Relaxed point defects in Sr3CaO4 (Pm-3m)

Each is one defect in a periodic cell, named by the atoms that it adds and removes. Nearby atoms may have rearranged, and its site needn't be the most stable one. Unless it was free, the lattice is the bulk crystal's, which may come from another functional.

One interstitial N atom (Ca8NO32Sr24, charge -3), loosely relaxed in r2SCAN:
65
Lattice="10.1637 0 0 0 10.1637 0 0 0 10.1637" pbc="T T T"
Sr 2.413 2.405 0.043
O 5.146 2.573 0.026
Sr 7.717 2.582 0.019
O 2.571 5.143 0.023
Ca 5.055 5.053 0.033
O 7.424 5.103 0.015
O 5.105 7.408 0.018
Sr 7.548 7.548 0.009
Sr 2.577 7.721 0.021
Ca 0.143 5.256 0.143
Ca 5.266 0.155 0.156
N 0.833 0.795 0.808
Sr 2.421 0.04 2.41
Sr 0.048 2.396 2.396
Sr 7.657 5.074 2.54
O 7.619 7.619 2.533
Sr 5.075 7.651 2.54
O 5.146 0.026 2.571
Sr 7.714 0.019 2.582
O 2.636 2.632 2.634
Sr 5.093 2.564 2.564
O 7.629 2.551 2.551
O 0.025 5.147 2.572
Sr 2.556 5.089 2.558
O 5.1 5.101 2.599
O 2.554 7.626 2.553
Sr 0.022 7.721 2.576
O 9.99 10.002 3.221
O 2.567 0.025 5.144
Ca 5.052 0.032 5.054
O 7.413 0.016 5.103
Sr 7.658 2.539 5.074
O 0.027 2.57 5.147
Sr 2.561 2.562 5.09
O 5.101 2.601 5.1
Ca 0.036 5.051 5.053
O 2.594 5.1 5.099
Ca 5.095 5.095 5.096
O 7.576 5.083 5.083
O 0.018 7.419 5.103
O 5.084 7.574 5.084
Sr 7.65 7.647 5.064
Sr 2.541 7.654 5.075
Ca 0.15 0.145 5.26
O 5.105 0.019 7.408
O 0.016 5.102 7.424
Sr 7.548 0.01 7.546
Sr 0.008 7.546 7.546
O 10.114 10.116 7.532
O 7.619 2.534 7.62
O 2.552 2.552 7.627
O 5.084 5.084 7.573
Sr 7.646 5.067 7.644
O 2.532 7.618 7.618
O 7.616 7.619 7.618
Sr 2.58 0.02 7.72
Sr 5.074 2.541 7.651
Sr 0.02 2.579 7.719
Sr 2.541 5.075 7.654
Sr 5.062 7.65 7.651
Ca 9.799 9.798 9.798
O 9.999 3.212 10.005
O 3.238 9.989 9.988
O 10.114 7.531 10.114
O 7.535 10.118 10.116

One interstitial N atom (Ca8NO32Sr24, charge -1), loosely relaxed in r2SCAN:
65
Lattice="10.1637 0 0 0 10.1637 0 0 0 10.1637" pbc="T T T"
Ca 5.109 0.025 0.022
Ca 0.04 5.113 0.024
Ca 5.103 5.098 0.005
N 0.027 0.02 1.824
Sr 2.516 0.021 2.507
O 5.116 0.016 2.484
Sr 7.709 0.017 2.517
Sr 0.013 2.506 2.503
O 2.553 2.563 2.532
Sr 5.091 2.55 2.524
O 7.634 2.56 2.533
O 0.021 5.109 2.476
Sr 2.555 5.103 2.524
O 5.1 5.098 2.511
Sr 7.65 5.099 2.525
O 2.56 7.642 2.533
Sr 5.098 7.644 2.525
O 7.637 7.637 2.532
Sr 0.017 7.701 2.522
O 0.04 0.038 3.241
O 2.654 0.013 5.104
Ca 5.1 0.022 5.069
O 7.568 0.013 5.103
Sr 2.553 2.547 5.063
O 5.102 2.583 5.061
Sr 7.651 2.552 5.063
O 0.02 2.669 5.105
Ca 0.024 5.097 5.071
O 2.579 5.097 5.061
Ca 5.1 5.097 5.063
O 7.604 5.096 5.06
O 0.018 7.581 5.106
Sr 2.556 7.642 5.063
O 5.1 7.608 5.06
Sr 7.643 7.637 5.062
Ca 0.015 0.004 5.323
O 5.109 0.014 7.526
O 0.019 5.108 7.521
O 0.024 0.022 7.604
Sr 2.62 0.014 7.605
Sr 7.588 0.015 7.594
Sr 0.016 2.617 7.607
O 2.559 2.556 7.61
Sr 5.097 2.562 7.609
O 7.637 2.558 7.61
Sr 2.566 5.095 7.611
O 5.099 5.095 7.565
Sr 7.634 5.095 7.609
Sr 0.015 7.584 7.596
O 2.559 7.635 7.609
Sr 5.096 7.629 7.608
O 7.635 7.634 7.608
Ca 10.122 10.124 9.927
O 2.757 0.009 10.074
O 7.53 0.011 10.069
O 5.104 2.596 10.146
O 0.017 2.755 10.077
O 2.58 5.098 10.147
O 7.577 5.1 10.146
O 0.014 7.536 10.069
O 5.103 7.586 10.145
Sr 2.542 2.533 10.159
Sr 7.659 2.551 10.158
Sr 7.642 7.637 10.158
Sr 2.555 7.653 10.158

One interstitial N atom (Ca8NO32Sr24, charge +1, atomic moments summing to 1.5 μB), loosely relaxed in r2SCAN:
65
Lattice="10.1637 0 0 0 10.1637 0 0 0 10.1637" pbc="T T T"
N 0.06 0.071 1.903
Sr 2.691 0.015 2.528
O 5.097 0.019 2.526
Sr 7.509 0.013 2.521
O 2.536 2.532 2.526
O 7.667 2.529 2.523
Sr 5.102 2.579 2.526
Sr 0.019 2.691 2.531
O 0.017 5.098 2.523
Sr 2.58 5.098 2.524
O 5.097 5.099 2.508
Sr 7.613 5.095 2.518
Sr 0.021 7.509 2.522
Sr 5.102 7.612 2.519
O 2.536 7.662 2.523
O 7.666 7.66 2.518
O 10.095 10.093 3.154
O 2.497 0.017 5.078
Ca 5.139 0.002 5.089
O 7.523 0.02 5.07
O 0.02 2.501 5.078
Sr 2.568 2.564 5.07
O 5.094 2.587 5.062
Sr 7.637 2.557 5.068
Ca 0.028 5.131 5.094
O 2.555 5.093 5.06
Ca 5.114 5.089 5.069
O 7.627 5.098 5.053
O 0.018 7.533 5.071
Sr 2.558 7.632 5.067
Sr 7.647 7.647 5.063
O 5.095 7.658 5.055
Ca 0.116 0.102 5.356
O 0.024 0.021 7.579
Sr 2.633 0.014 7.61
O 5.107 0.022 7.608
Sr 7.59 0.012 7.587
O 2.555 2.548 7.606
O 7.65 2.547 7.606
Sr 0.02 2.627 7.61
Sr 5.103 2.576 7.609
O 0.022 5.105 7.601
Sr 2.578 5.096 7.607
O 5.104 5.105 7.598
Sr 7.629 5.094 7.597
Sr 0.018 7.586 7.587
O 2.554 7.643 7.606
Sr 5.101 7.627 7.599
O 7.648 7.641 7.601
Ca 10.156 10.138 9.8
O 2.621 0.017 10.132
O 7.662 0.014 10.125
O 0.019 2.644 10.133
Sr 2.554 2.552 10.144
Sr 7.644 2.555 10.143
Ca 0.013 5.084 10.107
Ca 5.094 5.077 10.128
O 7.677 5.1 10.143
Sr 2.559 7.639 10.143
Sr 7.632 7.63 10.139
O 0.016 7.678 10.124
O 5.101 7.693 10.145
Ca 5.091 10.16 10.101
O 5.103 2.61 10.153
O 2.593 5.102 10.151

One interstitial N atom (Ca8NO32Sr24, charge -2, atomic moments summing to 0.7 μB), loosely relaxed in r2SCAN:
65
Lattice="10.1637 0 0 0 10.1637 0 0 0 10.1637" pbc="T T T"
O 7.57 0.012 0.005
Sr 2.488 2.436 0.035
O 5.115 2.602 0.027
Sr 7.64 2.623 0.01
O 2.543 5.149 0.026
Ca 5.043 5.095 0.033
O 7.446 5.114 0.01
O 5.091 7.478 0.024
Sr 7.538 7.547 0.011
Sr 2.543 7.784 0.036
Ca 5.271 0.13 0.132
Ca 0.108 5.183 0.106
N 1.161 0.508 0.704
Sr 0.101 2.346 2.368
Sr 2.56 0.018 2.542
O 7.66 2.547 2.54
Sr 7.666 5.076 2.549
O 7.624 7.627 2.533
O 5.125 0.021 2.591
Sr 7.633 0.015 2.619
O 2.624 2.626 2.628
Sr 5.104 2.577 2.569
O 0.022 5.129 2.555
Sr 2.544 5.102 2.555
O 5.096 5.098 2.575
O 2.558 7.635 2.572
Sr 5.08 7.625 2.553
Sr 0.023 7.74 2.558
O 9.984 10.12 3.07
Ca 0.024 5.065 5.041
Ca 5.069 0.038 5.095
O 7.451 0.01 5.119
Sr 7.66 2.549 5.068
O 0.02 2.571 5.117
Sr 2.546 2.565 5.102
O 5.094 2.585 5.1
O 2.555 5.099 5.103
Ca 5.078 5.097 5.092
O 7.565 5.085 5.084
O 0.008 7.487 5.08
Sr 2.546 7.637 5.092
O 5.081 7.575 5.093
Sr 7.633 7.631 5.067
O 2.545 0.019 5.15
Ca 0.098 0.105 5.196
O 5.105 0.018 7.447
O 0.003 5.084 7.461
Sr 0 7.535 7.539
O 10.103 10.122 7.532
Sr 7.54 0.017 7.551
Sr 5.071 2.548 7.644
O 7.62 2.54 7.622
O 2.541 2.562 7.64
O 5.076 5.09 7.566
Sr 7.624 5.076 7.632
O 2.514 7.636 7.635
O 7.614 7.635 7.629
Sr 2.567 0.027 7.711
Sr 0.01 2.582 7.698
Sr 2.543 5.091 7.664
Sr 5.047 7.648 7.655
Ca 9.77 9.791 9.778
O 3.223 10.095 10.011
O 10.022 3.031 10.1
O 10.084 7.52 10.101

One interstitial N atom (Ca8NO32Sr24, atomic moments summing to 0.7 μB), loosely relaxed in r2SCAN:
65
Lattice="10.1637 0 0 0 10.1637 0 0 0 10.1637" pbc="T T T"
N 0.034 0.033 1.862
Sr 2.583 0.018 2.521
O 5.114 0.017 2.486
Sr 7.637 0.016 2.525
O 7.658 2.549 2.527
Sr 0.019 2.631 2.522
O 2.544 2.551 2.526
Sr 5.102 2.559 2.522
O 0.019 5.115 2.489
Sr 2.576 5.1 2.521
O 5.1 5.098 2.504
Sr 7.626 5.096 2.523
Sr 0.019 7.589 2.523
O 2.543 7.647 2.53
Sr 5.098 7.637 2.524
O 7.658 7.647 2.525
O 0.04 0.044 3.196
O 2.639 0.013 5.102
Ca 5.098 0.019 5.083
O 7.593 0.016 5.096
Sr 2.552 2.546 5.064
O 0.015 2.636 5.089
O 5.098 2.576 5.057
Sr 7.639 2.555 5.068
Ca 0.025 5.091 5.098
O 2.563 5.098 5.057
Ca 5.102 5.096 5.071
O 7.623 5.099 5.057
O 0.018 7.618 5.085
Sr 2.564 7.641 5.07
O 5.1 7.616 5.058
Sr 7.637 7.642 5.063
Ca 0.013 10.16 5.332
O 5.108 0.016 7.548
O 0.022 0.021 7.591
Sr 2.622 0.014 7.61
Sr 7.58 0.015 7.595
Sr 0.016 2.613 7.611
O 2.552 2.554 7.608
Sr 5.095 2.564 7.605
O 7.641 2.557 7.607
O 0.018 5.105 7.559
Sr 2.571 5.092 7.605
O 5.099 5.096 7.567
Sr 7.627 5.096 7.605
Sr 0.017 7.581 7.6
O 2.555 7.633 7.609
Sr 5.099 7.63 7.606
O 7.643 7.635 7.604
Ca 10.124 10.126 9.862
O 2.718 0.011 10.095
O 7.576 0.011 10.084
O 5.101 2.588 10.144
Sr 7.64 2.554 10.146
O 0.013 2.683 10.121
O 2.564 5.098 10.143
O 7.605 5.099 10.144
O 0.014 7.609 10.111
Sr 2.567 7.647 10.149
O 5.103 7.6 10.145
Sr 7.633 7.637 10.148
Ca 5.104 0.021 10.159
Sr 2.549 2.536 10.151
Ca 0.029 5.095 10.154
Ca 5.101 5.096 10.157
